Relaxed structures: MgVI4

A uniaxial stress strained MgVI4 along [11-20]. Positive strain is tensile. Indices refer to the conventional cell of the ordered crystal (R-3m). The atoms and the rest of the lattice relaxed, so that the only stress is the imposed one.

MgVI4 (R-3m), spin-polarized, relaxed in HSE06+D3(BJ) (our DFT code):
{"group": "R-3m", "cell": {"a": 4.053, "c": 39.643}, "sites": [["I", "6c", 0, 0, 0.2067], ["I", "6c", 0, 0, 0.3755], ["Mg", "3a", 0, 0, 0], ["V", "3b", 0, 0, 0.5]]}

MgVI4 (R-3m), spin-polarized, relaxed in LDA (SIESTA):
{"group": "R-3m", "cell": {"a": 4.019, "c": 38.774}, "sites": [["I", "6c", 0, 0, 0.2059], ["I", "6c", 0, 0, 0.3772], ["Mg", "3a", 0, 0, 0], ["V", "3b", 0, 0, 0.5]]}

MgVI4 (R-3m), +1.2% uniaxial strain along [11-20], spin-polarized, relaxed in r2SCAN+D3(BJ) (our DFT code):
{"group": "C2/m", "cell": {"a": 7.108, "b": 4.165, "c": 13.809, "beta": 99.71}, "sites": [["I", "4i", 0.1261, 0.5, 0.8771], ["I", "4i", 0.2034, 0, 0.6158], ["Mg", "2a", 0, 0, 0], ["V", "2d", 0, 0.5, 0.5]]}

MgVI4 (R-3m), +1.2% uniaxial strain along [11-20], spin-polarized, relaxed in rVV10 (our DFT code):
{"group": "C2/m", "cell": {"a": 7.174, "b": 4.205, "c": 13.618, "beta": 99.93}, "sites": [["I", "4i", 0.125, 0.5, 0.8735], ["I", "4i", 0.2039, 0, 0.6174], ["Mg", "2a", 0, 0, 0], ["V", "2d", 0, 0.5, 0.5]]}

MgVI4 (R-3m), +1.2% uniaxial strain along [11-20], spin-polarized, relaxed in HSE06+D3(BJ) (our DFT code):
{"group": "C2/m", "cell": {"a": 6.999, "b": 4.101, "c": 13.375, "beta": 99.85}, "sites": [["I", "4i", 0.1247, 0.5, 0.8737], ["I", "4i", 0.2044, 0, 0.6198], ["Mg", "2a", 0, 0, 0], ["V", "2d", 0, 0.5, 0.5]]}

MgVI4 (R-3m), +2.4% uniaxial strain along [11-20], spin-polarized, relaxed in r2SCAN+D3(BJ) (our DFT code):
{"group": "C2/m", "cell": {"a": 7.087, "b": 4.215, "c": 13.765, "beta": 99.52}, "sites": [["I", "4i", 0.1266, 0.5, 0.8772], ["I", "4i", 0.2016, 0, 0.6156], ["Mg", "2a", 0, 0, 0], ["V", "2d", 0, 0.5, 0.5]]}

MgVI4 (R-3m), +2.4% uniaxial strain along [11-20], spin-polarized, relaxed in rVV10 (our DFT code):
{"group": "C2/m", "cell": {"a": 7.151, "b": 4.255, "c": 13.567, "beta": 99.73}, "sites": [["I", "4i", 0.1257, 0.5, 0.8736], ["I", "4i", 0.202, 0, 0.6173], ["Mg", "2a", 0, 0, 0], ["V", "2d", 0, 0.5, 0.5]]}

MgVI4 (R-3m), +2.4% uniaxial strain along [11-20], spin-polarized, relaxed in HSE06+D3(BJ) (our DFT code):
{"group": "C2/m", "cell": {"a": 6.978, "b": 4.15, "c": 13.329, "beta": 99.62}, "sites": [["I", "4i", 0.1252, 0.5, 0.8738], ["I", "4i", 0.2022, 0, 0.6196], ["Mg", "2a", 0, 0, 0], ["V", "2d", 0, 0.5, 0.5]]}

MgVI4 (R-3m), +3.6% uniaxial strain along [11-20], spin-polarized, relaxed in r2SCAN+D3(BJ) (our DFT code):
{"group": "C2/m", "cell": {"a": 7.066, "b": 4.264, "c": 13.72, "beta": 99.33}, "sites": [["I", "4i", 0.1273, 0.5, 0.8773], ["I", "4i", 0.1997, 0, 0.6154], ["Mg", "2a", 0, 0, 0], ["V", "2d", 0, 0.5, 0.5]]}

MgVI4 (R-3m), +3.6% uniaxial strain along [11-20], spin-polarized, relaxed in rVV10 (our DFT code):
{"group": "C2/m", "cell": {"a": 7.128, "b": 4.305, "c": 13.517, "beta": 99.52}, "sites": [["I", "4i", 0.1264, 0.5, 0.8736], ["I", "4i", 0.2001, 0, 0.6171], ["Mg", "2a", 0, 0, 0], ["V", "2d", 0, 0.5, 0.5]]}

MgVI4 (R-3m), +3.6% uniaxial strain along [11-20], spin-polarized, relaxed in HSE06+D3(BJ) (our DFT code):
{"group": "C2/m", "cell": {"a": 6.956, "b": 4.199, "c": 13.283, "beta": 99.38}, "sites": [["I", "4i", 0.1257, 0.5, 0.8739], ["I", "4i", 0.1999, 0, 0.6194], ["Mg", "2a", 0, 0, 0], ["V", "2d", 0, 0.5, 0.5]]}

MgVI4 (R-3m), +3.6% uniaxial strain along [11-20], spin-polarized, relaxed in LDA (SIESTA):
{"group": "C2/m", "cell": {"a": 6.889, "b": 4.163, "c": 12.962, "beta": 99.41}, "sites": [["I", "4i", 0.1231, 0.5, 0.8686], ["I", "4i", 0.1985, 0, 0.6171], ["Mg", "2a", 0, 0, 0], ["V", "2d", 0, 0.5, 0.5]]}

MgVI4 (R-3m), +3.6% uniaxial strain along [11-20], other dimensions held, spin-polarized, relaxed in r2SCAN+D3(BJ) (our DFT code):
{"group": "C2/m", "cell": {"a": 7.129, "b": 4.264, "c": 13.85, "beta": 99.88}, "sites": [["I", "4i", 0.126, 0.5, 0.8785], ["I", "4i", 0.2022, 0, 0.6143], ["Mg", "2a", 0, 0, 0], ["V", "2d", 0, 0.5, 0.5]]}

MgVI4 (R-3m), +3.6% uniaxial strain along [11-20], other dimensions held, spin-polarized, relaxed in rVV10 (our DFT code):
{"group": "C2/m", "cell": {"a": 7.197, "b": 4.305, "c": 13.667, "beta": 100.11}, "sites": [["I", "4i", 0.1252, 0.5, 0.8749], ["I", "4i", 0.2027, 0, 0.6159], ["Mg", "2a", 0, 0, 0], ["V", "2d", 0, 0.5, 0.5]]}

MgVI4 (R-3m), +3.6% uniaxial strain along [11-20], other dimensions held, spin-polarized, relaxed in HSE06+D3(BJ) (our DFT code):
{"group": "C2/m", "cell": {"a": 7.02, "b": 4.199, "c": 13.42, "beta": 100.04}, "sites": [["I", "4i", 0.1243, 0.5, 0.875], ["I", "4i", 0.2029, 0, 0.6183], ["Mg", "2a", 0, 0, 0], ["V", "2d", 0, 0.5, 0.5]]}
